Relaxed structures: I4/mmm Ba2SnO4(001) on F-43m GaAs(100)

2 cells of Ba2SnO4(001) on 2 of GaAs(100), with [110] along [001]; the film is strained by −3.6% and −3.6% in the plane and +3.0% along its normal. The learned potential PET-MAD placed the film on the substrate, for up to three pairs of terminations. DFT then relaxed up to 6 Å on each side of the interface, with the rest of the substrate held and the rest of the film rigid, and the same atoms of each slab alone.

The strained slab of I4/mmm Ba2SnO4(001) alone (12 Ba, 24 O and 6 Sn atoms), relaxed in r2SCAN+rVV10:
42
Lattice="3.9949 3.9949 0 -3.9949 3.9949 0 0 0 32" pbc="T T F"
O 0 0.012 7.081
Ba -1.996 2.01 7.115
Ba 1.999 2.011 7.115
O 0.004 4.007 7.082
Sn 0.002 0.012 9.164
O -0.259 2.01 9.163
O 1.999 3.747 9.165
Sn 0.002 4.007 9.165
O -1.995 4.267 9.161
O 0.262 6.004 9.162
Ba -1.995 2.009 11.222
Ba 2 2.009 11.222
O 0.003 0.012 11.284
O 0.001 4.007 11.284
O -1.995 2.008 13.904
O 2 2.008 13.904
Ba 0.003 0.011 13.996
Ba 0.003 4.006 13.996
Sn -1.995 2.008 16.023
O 0.002 2.008 16.023
Sn 2 2.008 16.023
O -1.993 4.006 16.022
O 2.002 4.006 16.022
O 0.002 6.003 16.023
Ba 0.003 0.011 18.05
Ba 0.003 4.006 18.05
O -1.995 2.008 18.142
O 2 2.008 18.142
O 0.002 0.015 20.727
O 0.002 4.01 20.727
Ba -1.997 2.009 20.821
Ba 1.998 2.009 20.821
Sn 0.002 0.013 22.844
O 0.002 2.01 22.843
O -1.996 4.006 22.844
Sn 0.002 4.007 22.844
O 1.999 4.006 22.844
O 0.002 6.005 22.843
O 0 0.013 24.925
Ba -1.994 2.009 24.873
Ba 2.001 2.009 24.873
O 0 4.008 24.925

The interface (16 As, 12 Ba, 16 Ga, 24 O and 6 Sn atoms), relaxed in r2SCAN+rVV10:
74
Lattice="3.9949 3.9949 0 -3.9949 3.9949 0 0 0 56" pbc="T T F"
As 0.002 5.972 6.688
Ga -1.498 5.989 8.473
Ga 1.494 5.989 8.48
As -1.999 3.994 9.8
As 1.998 3.991 9.801
Ga 0 0.022 11.233
Ga -0.001 3.974 11.232
As 0 1.998 12.648
As 0 5.992 12.648
Ga -1.998 1.998 14.06
Ga 1.998 1.998 14.06
As -1.998 3.995 15.473
As 1.997 3.995 15.473
Ga 0 0 16.885
Ga 0 3.995 16.885
As 0 1.998 18.297
As 0 5.992 18.297
Ga -1.998 1.998 19.71
Ga 1.998 1.998 19.71
As -1.998 3.995 21.122
As 1.997 3.995 21.122
Ga 0 0 22.535
Ga 0 3.995 22.535
As -0.003 1.998 23.913
As 0.01 5.993 23.975
Ga -1.941 1.999 25.38
Ga 1.95 1.999 25.352
As -1.99 4.013 26.788
As 2.007 3.98 26.788
Ga 0.01 4.497 28.172
Ga 0.01 7.478 28.172
As 0.472 2.006 29.415
O 0.093 2.009 31.291
Ba -1.765 3.992 31.316
Ba 2.228 4.013 31.317
O 0.276 6.017 31.456
O -1.797 5.761 33.422
O -0.027 0.043 33.475
O -1.748 2.263 33.529
O 0.471 3.988 33.467
Sn 0.228 6.012 33.463
Sn 0.227 2.015 33.572
Ba -1.77 4.025 35.532
Ba 2.222 4.025 35.53
O 0.2 6.01 35.575
O 0.253 2.018 35.658
O -1.77 4.02 38.226
O 2.225 4.02 38.226
Ba 0.228 2.022 38.318
Ba 0.228 6.017 38.318
O -1.768 2.022 40.344
O -3.768 4.02 40.345
Sn -1.771 4.019 40.345
O 0.227 4.02 40.345
Sn 2.224 4.019 40.345
O -1.768 6.017 40.344
Ba 0.228 2.022 42.372
Ba 0.228 6.017 42.372
O -1.77 4.019 42.464
O 2.225 4.019 42.464
O 0.227 2.026 45.049
O 0.227 6.021 45.049
Ba -1.773 4.02 45.143
Ba 2.222 4.02 45.143
O -1.771 2.023 47.166
Sn 0.226 2.024 47.166
O -3.768 4.021 47.165
O 0.226 4.021 47.165
O -1.771 6.018 47.166
Sn 0.226 6.019 47.166
O 0.225 2.024 49.246
Ba -1.77 4.02 49.195
Ba 2.225 4.02 49.195
O 0.225 6.019 49.246
